Relaxed structures from a DFT study of an O vacancy near the interface of SiO2 on the polar faces of GaN

They can include metastable forms and reference structures, such as a clean host or a free molecule. Learned potentials proposed many of the starting structures, and made any amorphous part.

A periodic cell (Ga79H6N75O72Si33), relaxed in r2SCAN:
265
Lattice="11.4786 0 0 -0.4415 11.4701 0 0.483 -0.349 25.1699" pbc="T T T"
N 2.292 8.862 0.428
N 8.454 7.218 0.497
N 4.595 11.127 0.576
N 9.383 4.192 0.677
N 6.251 4.896 0.728
N 3.227 5.745 0.688
N 0.117 6.485 0.698
N 5.409 8.035 0.657
N 1.013 3.476 0.834
N 10.704 9.572 0.813
N 7.721 10.374 0.819
N 1.876 0.463 0.856
N 10.318 1.2 0.888
N 7.201 1.938 0.875
N 4.112 2.736 0.956
Ga 1.881 7.068 1.249
Ga 10.254 7.743 1.24
Ga 4.072 9.365 1.201
Ga 3.717 0.893 1.331
Ga 8.019 5.443 1.255
Ga 5.001 6.222 1.348
Ga 7.197 8.568 1.31
Ga 1.019 10.095 1.327
Ga 6.756 0.128 1.369
Ga 8.979 2.441 1.422
Ga 2.766 4.01 1.421
Ga 11.124 4.745 1.35
Ga 0.562 1.716 1.501
Ga 5.886 3.197 1.51
Ga 9.453 10.901 1.48
N 8.072 5.499 3.235
N 1.908 7.054 3.223
N 10.261 7.783 3.222
N 4.099 9.326 3.195
N 6.762 0.129 3.325
N 3.686 0.896 3.312
N 11.157 4.727 3.304
N 4.998 6.265 3.283
N 7.199 8.546 3.255
N 1.028 10.076 3.277
N 0.591 1.685 3.415
N 8.964 2.441 3.369
N 5.883 3.195 3.418
N 2.776 3.985 3.352
N 9.426 10.854 3.398
Ga 3.229 5.781 3.924
Ga 0.13 6.531 3.883
Ga 8.517 7.267 3.916
Ga 5.424 8.058 3.901
Ga 2.36 8.82 3.914
Ga 10.746 9.547 3.936
Ga 4.555 11.086 3.941
Ga 1.922 0.385 3.959
Ga 10.297 1.174 4.019
Ga 7.206 1.905 4
Ga 4.098 2.684 3.98
Ga 1.011 3.481 3.989
Ga 9.385 4.24 3.95
Ga 6.326 5.003 3.957
Ga 7.646 10.323 3.958
N 0.149 6.528 5.847
N 1.913 0.385 5.915
N 7.206 1.913 5.935
N 4.107 2.692 5.928
N 1.02 3.461 5.922
N 9.393 4.233 5.897
N 6.324 5 5.896
N 3.251 5.769 5.863
N 8.527 7.274 5.87
N 5.445 8.051 5.864
N 2.37 8.828 5.87
N 10.761 9.563 5.882
N 7.658 10.322 5.906
N 4.568 11.089 5.899
N 10.308 1.16 5.961
Ga 3.68 0.891 6.531
Ga 8.97 2.442 6.547
Ga 5.89 3.216 6.539
Ga 2.785 4 6.519
Ga 11.166 4.744 6.502
Ga 5.01 6.273 6.547
Ga 1.929 7.038 6.485
Ga 10.291 7.794 6.517
Ga 9.43 10.82 6.549
Ga 6.78 0.123 6.555
Ga 0.607 1.671 6.566
Ga 8.075 5.505 6.562
Ga 7.21 8.542 6.551
Ga 4.135 9.308 6.552
Ga 1.031 10.074 6.553
N 11.168 4.735 8.438
N 1.964 7.038 8.412
N 6.795 0.123 8.504
N 3.682 0.897 8.486
N 0.627 1.67 8.545
N 8.974 2.426 8.484
N 5.89 3.215 8.488
N 2.774 4.016 8.454
N 8.065 5.485 8.509
N 5.027 6.26 8.499
N 10.298 7.804 8.458
N 7.229 8.537 8.495
N 4.156 9.307 8.518
N 1.039 10.079 8.528
N 9.455 10.808 8.496
Ga 4.092 2.727 9.028
Ga 0.187 6.538 8.988
Ga 10.29 1.135 9.083
Ga 7.204 1.924 9.12
Ga 1.027 3.508 9.101
Ga 9.407 4.22 9.107
Ga 2.369 8.788 9.119
Ga 4.585 11.112 9.097
Ga 1.952 0.371 9.162
Ga 6.307 4.985 9.213
Ga 3.263 5.777 9.157
Ga 8.544 7.265 9.177
Ga 5.505 8.011 9.205
Ga 10.76 9.545 9.205
Ga 7.693 10.299 9.187
N 4.038 2.754 10.918
N 0.271 6.543 10.858
N 10.326 1.133 11.02
N 9.417 4.185 11.035
N 7.18 1.93 11.077
N 0.988 3.513 11.108
N 3.278 5.763 11.082
N 8.585 7.203 11.098
N 2.393 8.808 11.071
N 7.737 10.34 11.099
N 4.573 11.133 11.095
N 6.267 4.954 11.236
N 5.497 8.019 11.177
N 10.8 9.503 11.225
N 1.975 0.401 11.265
Ga 0.584 1.694 11.418
Ga 4.176 9.303 11.433
Ga 6.849 0.104 11.648
Ga 11.14 4.866 11.572
Ga 10.361 7.615 11.621
Ga 3.792 1.032 11.661
Ga 8.982 2.42 11.657
Ga 5.786 3.124 11.655
Ga 8.082 5.454 11.745
Ga 2.789 4.019 11.762
Ga 1.94 6.999 11.763
Ga 9.463 10.823 11.799
Ga 4.971 6.296 11.934
Ga 1.093 10.011 11.866
Ga 7.35 8.54 12.256
O 10.729 5.973 13.079
O 4.913 2.055 13.182
H 2.755 3.886 13.291
H 1.778 6.908 13.279
O 6.666 -0.173 13.427
O 8.982 2.186 13.445
O 8.262 5.23 13.538
O 9.786 11.272 13.55
O 1.388 9.693 13.635
O 4.789 6.392 13.785
Si 9.664 5.558 14.237
Si 9.617 1.041 14.372
Si 4.988 2.453 14.743
Si 6.967 -0.022 14.941
O 6.127 3.588 14.883
Si 2.235 9.424 14.949
O 3.151 8.087 14.986
O 10.185 4.307 15.104
Si 3.957 6.674 15.133
O 3.288 10.699 15.071
O 9.616 6.854 15.228
O 8.394 0.507 15.355
O 10.717 1.708 15.361
O 3.592 2.822 15.435
O 2.903 5.431 15.37
O 5.581 1.059 15.552
O 1.054 3.495 15.749
O 5.84 10.297 15.864
Si 10.959 3.193 15.96
Si 2.565 3.984 15.996
O 7.395 5.806 16.015
Si 4.42 11.041 16.133
Si 6.822 4.291 16.18
O 1.369 9.469 16.296
Si 8.538 6.917 16.413
O 4.817 6.791 16.556
O 7.922 3.253 16.735
O 8.126 8.471 16.665
O 10.381 9.905 16.929
O 5.634 4.422 17.281
O 10.388 3.226 17.502
Si 0.386 9.61 17.543
Si 8.911 9.591 17.542
O 2.714 4.043 17.582
O 3.938 11.02 17.628
O 9.151 6.431 17.835
O 7.954 10.873 17.762
Si 5.298 5.913 17.859
Si 8.854 3.138 18.07
O 0.428 8.218 18.384
O 0.871 10.839 18.511
O 6.645 6.381 18.68
O 8.556 1.759 18.852
O 4.103 5.793 18.94
Si 2.758 4.878 18.95
Si 8.186 5.935 19.048
Si 7.944 0.279 19.056
O 8.416 4.325 19.095
O 1.474 5.848 19.113
O 9.265 9.125 19.056
Si 4.785 -0.074 19.173
O 6.345 0.3 19.162
O 3.968 1.284 19.452
Si 0.977 7.307 19.606
Si 1.123 -0.123 20.054
O 2.796 3.728 20.07
O 3.965 10.097 20.066
O 2.266 8.047 20.244
O 1.566 1.416 20.323
Si 3.014 2.174 20.422
O 8.638 6.594 20.443
Si 9.372 10.066 20.383
O 8.067 11.024 20.398
O 10.611 11.104 20.421
O 11.26 7.074 20.689
Si 2.806 9.388 20.971
O 1.586 10.45 21.045
Si 9.791 7.331 21.312
O 9.523 8.923 21.496
O 3.812 2.25 21.819
O 5.353 0.097 22.287
O 3.213 8.969 22.484
Si 4.796 1.493 22.84
O 9.66 6.734 22.832
O 5.726 8.973 23.358
O 4.941 4.513 23.458
O 11.069 4.578 23.509
O 2.337 5.045 23.53
O 1.116 7.637 23.493
O 9.787 2.225 23.589
O 6.012 2.256 23.597
O 8.364 4.403 23.604
O 6.972 6.575 23.633
O 1.138 1.195 23.715
Ga 5.595 10.715 23.736
O 7.785 -0.242 23.765
O 4.267 6.934 23.779
O 8.321 8.646 23.808
Si 2.264 8.701 23.797
O 9.91 10.665 23.793
Ga 0.765 5.885 23.913
Si 8.524 7.061 23.937
O 1.583 10.188 23.881
O 3.721 0.949 23.991
Si 9.794 3.765 24.023
Ga 6.605 4.024 23.959
Ga 10.867 0.9 24.091
Si 3.784 5.397 24.061
Si 5.732 7.578 24.058
Si 8.445 10.182 24.221
Si 2.296 0.258 24.273
H 7.657 1.558 25.019
H 1.504 3.066 24.981
H 11.142 9.347 24.966
H 4.694 2.418 25.113

A periodic cell (Ga79H6N75O72Si33, charge +1, net moment 1 μB), relaxed in r2SCAN:
265
Lattice="11.4786 0 0 -0.4415 11.4701 0 0.483 -0.349 25.1699" pbc="T T T"
N 2.291 8.861 0.431
N 8.451 7.215 0.508
N 4.593 11.126 0.579
N 9.38 4.191 0.687
N 6.249 4.895 0.736
N 3.225 5.745 0.693
N 0.114 6.484 0.703
N 5.408 8.033 0.662
N 1.01 3.475 0.839
N 10.7 9.569 0.82
N 7.718 10.372 0.83
N 1.873 0.461 0.858
N 10.315 1.198 0.897
N 7.198 1.937 0.883
N 4.11 2.735 0.961
Ga 1.879 7.067 1.245
Ga 10.25 7.74 1.241
Ga 4.069 9.364 1.197
Ga 3.714 0.892 1.324
Ga 11.122 4.744 1.35
Ga 8.016 5.441 1.257
Ga 4.999 6.221 1.347
Ga 7.194 8.566 1.312
Ga 1.016 10.093 1.323
Ga 6.753 0.126 1.367
Ga 8.977 2.439 1.423
Ga 2.764 4.009 1.419
Ga 0.56 1.714 1.501
Ga 5.883 3.196 1.512
Ga 9.451 10.9 1.483
N 8.069 5.498 3.247
N 1.904 7.051 3.225
N 10.257 7.78 3.232
N 4.097 9.324 3.198
N 6.761 0.127 3.331
N 3.682 0.894 3.313
N 11.154 4.725 3.311
N 4.996 6.263 3.289
N 7.198 8.543 3.265
N 1.024 10.075 3.279
N 0.589 1.682 3.42
N 8.961 2.439 3.378
N 5.88 3.193 3.426
N 2.773 3.982 3.355
N 9.423 10.852 3.408
Ga 9.383 4.238 3.949
Ga 3.225 5.778 3.918
Ga 0.13 6.528 3.879
Ga 8.514 7.265 3.917
Ga 5.42 8.056 3.896
Ga 2.355 8.818 3.905
Ga 10.745 9.545 3.933
Ga 4.551 11.085 3.932
Ga 1.92 0.382 3.955
Ga 10.296 1.174 4.016
Ga 7.203 1.904 3.997
Ga 4.094 2.68 3.977
Ga 1.009 3.478 3.985
Ga 6.322 5.001 3.956
Ga 7.643 10.321 3.957
N 1.911 0.38 5.918
N 7.203 1.912 5.941
N 4.104 2.687 5.933
N 1.017 3.458 5.925
N 9.39 4.23 5.906
N 6.322 4.996 5.905
N 3.247 5.764 5.863
N 0.148 6.525 5.854
N 8.523 7.271 5.888
N 5.443 8.047 5.87
N 2.364 8.825 5.864
N 10.76 9.559 5.889
N 7.656 10.319 5.921
N 4.564 11.088 5.895
N 10.307 1.159 5.968
Ga 6.767 0.124 6.543
Ga 3.678 0.886 6.531
Ga 8.968 2.438 6.543
Ga 5.883 3.211 6.533
Ga 2.784 3.996 6.514
Ga 11.166 4.74 6.496
Ga 5.001 6.267 6.534
Ga 1.931 7.038 6.481
Ga 10.294 7.791 6.507
Ga 7.201 8.539 6.543
Ga 4.124 9.31 6.534
Ga 9.435 10.82 6.536
Ga 0.609 1.668 6.559
Ga 8.071 5.497 6.556
Ga 1.033 10.069 6.552
N 11.167 4.73 8.441
N 1.969 7.039 8.411
N 6.786 0.125 8.503
N 3.685 0.883 8.489
N 8.971 2.423 8.491
N 5.886 3.215 8.492
N 2.774 4.007 8.456
N 8.064 5.481 8.527
N 5.017 6.254 8.497
N 10.299 7.8 8.467
N 7.217 8.536 8.532
N 4.142 9.308 8.49
N 1.036 10.069 8.532
N 9.462 10.811 8.503
N 0.628 1.667 8.55
Ga 4.087 2.713 9.026
Ga 0.202 6.531 8.974
Ga 10.299 1.143 9.074
Ga 7.195 1.924 9.114
Ga 1.029 3.504 9.095
Ga 9.413 4.21 9.103
Ga 3.252 5.768 9.149
Ga 8.563 7.247 9.114
Ga 7.693 10.341 9.104
Ga 4.574 11.083 9.131
Ga 1.952 0.36 9.155
Ga 6.293 4.981 9.21
Ga 5.427 8.02 9.157
Ga 2.382 8.789 9.151
Ga 10.77 9.54 9.21
N 0.267 6.533 10.843
N 4.032 2.745 10.92
N 10.323 1.132 11.022
N 9.415 4.2 11.043
N 7.192 1.917 11.074
N 0.984 3.512 11.116
N 3.281 5.76 11.08
N 8.572 7.229 11.136
N 2.408 8.793 11.068
N 7.738 10.334 11.09
N 4.581 11.123 11.087
N 6.26 4.942 11.24
N 5.473 8.013 11.155
N 10.79 9.492 11.245
N 1.966 0.385 11.261
Ga 0.595 1.689 11.41
Ga 7.247 8.545 11.426
Ga 3.79 1.004 11.628
Ga 11.148 4.869 11.571
Ga 6.8 0.122 11.673
Ga 8.981 2.422 11.656
Ga 5.779 3.103 11.66
Ga 10.409 7.607 11.653
Ga 2.792 4.012 11.763
Ga 8.062 5.413 11.756
Ga 1.949 7.012 11.758
Ga 9.5 10.844 11.806
Ga 4.952 6.27 11.946
Ga 4.13 9.332 11.874
Ga 1.122 9.984 11.877
O 10.673 6.06 13.045
O 4.977 2.054 13.176
H 2.78 3.882 13.291
H 1.755 6.862 13.268
O 8.954 2.205 13.44
O 6.372 11.164 13.433
O 8.232 5.321 13.551
O 9.676 11.247 13.574
O 1.329 9.67 13.658
O 4.834 6.453 13.788
Si 9.65 5.61 14.241
Si 9.575 1.063 14.383
Si 5.008 2.46 14.74
O 6.137 3.603 14.893
Si 6.965 -0.017 14.961
O 10.215 4.337 15.038
O 3.115 8.064 15.018
Si 2.218 9.414 14.956
Si 3.972 6.685 15.14
O 3.271 10.69 15.081
O 9.607 6.892 15.241
O 10.72 1.735 15.316
O 2.952 5.411 15.333
O 8.361 0.579 15.395
O 3.605 2.809 15.426
O 5.587 1.039 15.512
O 1.069 3.509 15.714
Si 10.971 3.218 15.924
O 5.836 10.288 15.865
Si 2.584 3.982 15.985
O 7.415 5.808 16.029
Si 4.41 11.025 16.135
Si 6.827 4.297 16.199
O 1.357 9.475 16.305
Si 8.542 6.927 16.449
O 4.837 6.795 16.556
O 7.932 3.258 16.733
O 8.118 8.478 16.679
O 10.371 9.908 16.938
O 5.639 4.427 17.293
O 10.397 3.256 17.46
O 2.713 4.063 17.569
Si 0.379 9.617 17.555
Si 8.907 9.598 17.563
O 3.951 11.038 17.634
O 7.944 10.875 17.769
Si 5.305 5.921 17.871
O 9.168 6.443 17.858
Si 8.874 3.144 18.062
O 0.42 8.223 18.392
O 0.862 10.848 18.518
O 6.658 6.381 18.686
O 8.593 1.761 18.84
Si 2.758 4.888 18.948
O 4.103 5.805 18.94
Si 7.953 0.293 19.064
O 8.436 4.326 19.092
O 1.475 5.857 19.115
Si 8.198 5.935 19.067
O 9.262 9.132 19.073
Si 4.797 -0.06 19.184
O 6.354 0.332 19.17
O 3.968 1.288 19.462
Si 0.979 7.316 19.614
Si 1.126 -0.114 20.063
O 2.801 3.733 20.06
O 3.982 10.101 20.067
O 2.269 8.061 20.242
O 1.561 1.428 20.326
Si 3.012 2.182 20.427
Si 9.374 10.073 20.401
O 8.074 11.039 20.407
O 10.619 11.101 20.444
O 8.645 6.59 20.462
O 11.265 7.082 20.701
Si 2.817 9.398 20.971
O 1.606 10.468 21.048
Si 9.798 7.335 21.328
O 9.517 8.925 21.511
O 3.806 2.26 21.827
O 5.351 0.104 22.287
O 3.217 8.973 22.486
Si 4.792 1.499 22.844
O 9.669 6.737 22.848
O 5.726 8.973 23.363
O 4.942 4.516 23.462
O 11.071 4.57 23.519
O 2.334 5.042 23.536
O 1.117 7.635 23.496
O 9.775 2.221 23.604
O 6.007 2.257 23.607
O 8.365 4.41 23.615
O 6.971 6.572 23.639
O 1.132 1.195 23.722
Ga 5.592 10.717 23.731
O 7.782 -0.243 23.776
O 4.264 6.936 23.784
O 8.315 8.641 23.822
Si 2.264 8.701 23.794
O 9.908 10.66 23.805
Ga 0.762 5.884 23.911
Si 8.523 7.056 23.944
O 1.58 10.186 23.886
O 3.718 0.948 23.995
Si 9.792 3.762 24.03
Ga 6.605 4.026 23.961
Ga 10.862 0.897 24.093
Si 3.782 5.398 24.063
Si 5.731 7.577 24.059
Si 8.442 10.178 24.229
Si 2.292 0.257 24.273
H 7.654 1.559 25.027
H 1.5 3.065 24.986
H 11.136 9.344 24.973
H 4.698 2.419 25.118

A periodic cell (Ga79H6N75O72Si33, charge +2), relaxed in r2SCAN:
265
Lattice="11.4786 0 0 -0.4415 11.4701 0 0.483 -0.349 25.1699" pbc="T T T"
N 2.293 8.856 0.437
N 8.453 7.21 0.511
N 4.596 11.122 0.584
N 9.383 4.187 0.693
N 6.251 4.891 0.742
N 3.228 5.742 0.699
N 0.117 6.48 0.708
N 5.41 8.03 0.668
N 1.014 3.471 0.844
N 10.703 9.565 0.826
N 7.721 10.367 0.836
N 1.875 0.456 0.866
N 10.318 1.193 0.901
N 7.2 1.933 0.889
N 4.113 2.732 0.967
Ga 1.881 7.064 1.244
Ga 10.252 7.736 1.237
Ga 4.072 9.361 1.195
Ga 3.717 0.887 1.32
Ga 11.125 4.74 1.348
Ga 8.018 5.437 1.254
Ga 5.001 6.218 1.348
Ga 7.196 8.562 1.31
Ga 1.02 10.089 1.323
Ga 6.755 0.121 1.365
Ga 8.98 2.435 1.422
Ga 2.766 4.005 1.418
Ga 0.563 1.71 1.5
Ga 5.886 3.192 1.513
Ga 9.454 10.896 1.482
N 1.908 7.049 3.232
N 10.26 7.778 3.236
N 4.1 9.321 3.207
N 6.763 0.124 3.338
N 3.685 0.892 3.32
N 11.157 4.722 3.315
N 8.073 5.495 3.251
N 4.999 6.262 3.297
N 7.2 8.54 3.271
N 1.027 10.071 3.286
N 0.592 1.68 3.424
N 8.964 2.436 3.382
N 5.883 3.19 3.432
N 2.776 3.979 3.359
N 9.426 10.849 3.414
Ga 1.923 0.38 3.949
Ga 9.387 4.235 3.944
Ga 3.227 5.775 3.913
Ga 0.132 6.525 3.873
Ga 8.518 7.261 3.912
Ga 5.423 8.054 3.894
Ga 2.358 8.815 3.905
Ga 10.748 9.541 3.928
Ga 4.553 11.083 3.93
Ga 10.299 1.171 4.011
Ga 7.207 1.902 3.993
Ga 4.097 2.679 3.972
Ga 1.012 3.475 3.982
Ga 6.327 4.998 3.951
Ga 7.646 10.318 3.951
N 1.913 0.379 5.923
N 7.207 1.91 5.944
N 4.107 2.686 5.937
N 1.021 3.456 5.928
N 9.393 4.227 5.909
N 6.326 4.993 5.908
N 3.25 5.762 5.867
N 0.15 6.522 5.857
N 8.527 7.269 5.892
N 5.445 8.047 5.886
N 2.368 8.824 5.879
N 10.762 9.557 5.893
N 7.66 10.318 5.926
N 4.567 11.086 5.909
N 10.311 1.157 5.972
Ga 6.775 0.125 6.533
Ga 3.678 0.889 6.521
Ga 8.972 2.437 6.538
Ga 5.887 3.208 6.527
Ga 2.786 3.993 6.509
Ga 11.168 4.737 6.49
Ga 8.076 5.493 6.549
Ga 5.004 6.259 6.523
Ga 1.93 7.031 6.472
Ga 10.298 7.788 6.501
Ga 7.211 8.538 6.532
Ga 4.126 9.31 6.532
Ga 1.032 10.071 6.543
Ga 9.44 10.82 6.53
Ga 0.611 1.668 6.553
N 11.169 4.726 8.442
N 1.968 7.032 8.412
N 6.792 0.127 8.508
N 3.685 0.889 8.493
N 8.975 2.421 8.494
N 5.891 3.211 8.494
N 2.777 4.008 8.458
N 8.068 5.479 8.529
N 5.021 6.246 8.499
N 10.304 7.797 8.468
N 7.229 8.536 8.539
N 4.144 9.31 8.53
N 1.034 10.072 8.539
N 9.464 10.81 8.506
N 0.634 1.666 8.555
Ga 4.091 2.72 9.024
Ga 0.198 6.523 8.972
Ga 10.305 1.143 9.07
Ga 7.203 1.928 9.113
Ga 1.032 3.503 9.092
Ga 9.418 4.207 9.098
Ga 3.254 5.764 9.147
Ga 8.573 7.24 9.109
Ga 5.456 8.002 9.107
Ga 2.353 8.779 9.113
Ga 7.699 10.345 9.103
Ga 4.583 11.118 9.096
Ga 1.954 0.365 9.155
Ga 6.302 4.973 9.204
Ga 10.765 9.538 9.205
N 0.27 6.534 10.843
N 4.04 2.746 10.919
N 10.329 1.131 11.021
N 9.416 4.197 11.042
N 7.188 1.911 11.08
N 0.989 3.514 11.119
N 3.284 5.765 11.081
N 8.57 7.227 11.136
N 2.394 8.789 11.077
N 7.74 10.34 11.095
N 4.581 11.131 11.112
N 6.262 4.944 11.238
N 5.483 8.018 11.18
N 10.794 9.485 11.246
N 1.975 0.389 11.276
Ga 0.597 1.694 11.415
Ga 7.274 8.553 11.436
Ga 4.142 9.327 11.439
Ga 11.147 4.867 11.573
Ga 6.824 0.129 11.71
Ga 3.783 1.032 11.675
Ga 8.987 2.42 11.656
Ga 5.784 3.104 11.66
Ga 10.409 7.599 11.667
Ga 2.794 4.01 11.763
Ga 8.066 5.407 11.756
Ga 1.938 6.983 11.772
Ga 9.51 10.845 11.803
Ga 1.1 10.006 11.888
Ga 4.951 6.239 11.962
O 10.664 6.066 13.038
O 4.959 2.01 13.172
H 2.807 3.886 13.29
H 1.753 6.871 13.282
O 8.922 2.165 13.431
O 6.31 11.07 13.443
O 8.228 5.311 13.546
O 1.374 9.664 13.642
O 9.69 11.231 13.569
O 4.847 6.464 13.786
Si 9.646 5.602 14.24
Si 9.572 1.041 14.38
Si 5.001 2.434 14.742
O 6.129 3.58 14.871
Si 6.949 -0.062 14.966
O 10.221 4.317 15.006
O 3.134 8.059 14.973
Si 2.225 9.403 14.965
Si 3.977 6.673 15.143
O 3.292 10.668 15.061
O 9.606 6.878 15.241
O 10.711 1.723 15.303
O 2.959 5.396 15.315
O 8.35 0.538 15.368
O 3.597 2.791 15.415
O 5.585 1.016 15.509
O 1.067 3.497 15.697
Si 10.969 3.207 15.913
O 5.825 10.266 15.897
Si 2.58 3.97 15.98
O 7.409 5.794 16.011
Si 6.821 4.283 16.182
Si 4.4 11.012 16.152
O 1.367 9.459 16.306
Si 8.535 6.912 16.447
O 4.83 6.791 16.555
O 7.924 3.244 16.714
O 8.114 8.464 16.671
O 10.379 9.875 16.919
O 5.625 4.417 17.266
O 10.387 3.249 17.442
O 2.707 4.055 17.561
Si 0.379 9.598 17.558
Si 8.914 9.58 17.554
O 3.909 11.034 17.636
O 7.961 10.864 17.749
Si 5.301 5.905 17.868
O 9.162 6.424 17.851
Si 8.865 3.13 18.049
O 0.43 8.204 18.389
O 0.853 10.834 18.515
O 6.656 6.361 18.675
O 8.582 1.746 18.82
Si 2.752 4.872 18.948
O 4.099 5.787 18.933
Si 7.951 0.274 19.045
O 6.35 0.298 19.13
O 8.426 4.308 19.08
O 1.469 5.839 19.114
Si 8.195 5.917 19.064
O 9.27 9.119 19.063
Si 4.789 -0.074 19.186
O 3.98 1.283 19.475
Si 0.98 7.299 19.618
Si 1.12 -0.131 20.063
O 2.797 3.716 20.055
O 3.977 10.088 20.067
O 2.275 8.036 20.247
O 1.566 1.407 20.328
Si 3.011 2.168 20.435
Si 9.369 10.06 20.394
O 8.065 11.022 20.39
O 10.61 11.092 20.441
O 8.644 6.573 20.456
O 11.262 7.075 20.701
Si 2.813 9.38 20.971
O 1.593 10.44 21.043
Si 9.792 7.325 21.324
O 9.503 8.913 21.505
O 3.798 2.256 21.838
O 5.353 0.105 22.284
O 3.216 8.967 22.489
Si 4.791 1.496 22.849
O 9.666 6.728 22.845
O 5.726 8.97 23.367
O 4.944 4.513 23.466
O 11.073 4.564 23.526
O 2.336 5.034 23.545
O 1.116 7.63 23.503
O 9.772 2.215 23.614
O 6.005 2.252 23.619
O 8.366 4.409 23.626
O 6.969 6.567 23.643
O 1.135 1.192 23.73
Ga 5.597 10.715 23.724
O 7.786 -0.246 23.785
O 4.263 6.933 23.791
O 8.316 8.635 23.829
Si 2.265 8.696 23.796
O 9.912 10.653 23.814
Ga 0.764 5.878 23.912
Si 8.523 7.049 23.943
O 1.579 10.18 23.894
O 3.724 0.937 24.005
Si 9.793 3.758 24.034
Ga 6.606 4.021 23.962
Ga 10.864 0.891 24.092
Si 3.784 5.393 24.065
Si 5.731 7.573 24.061
Si 8.445 10.172 24.232
Si 2.294 0.251 24.277
H 7.655 1.556 25.032
H 1.503 3.061 24.99
H 11.139 9.342 24.979
H 4.705 2.415 25.124
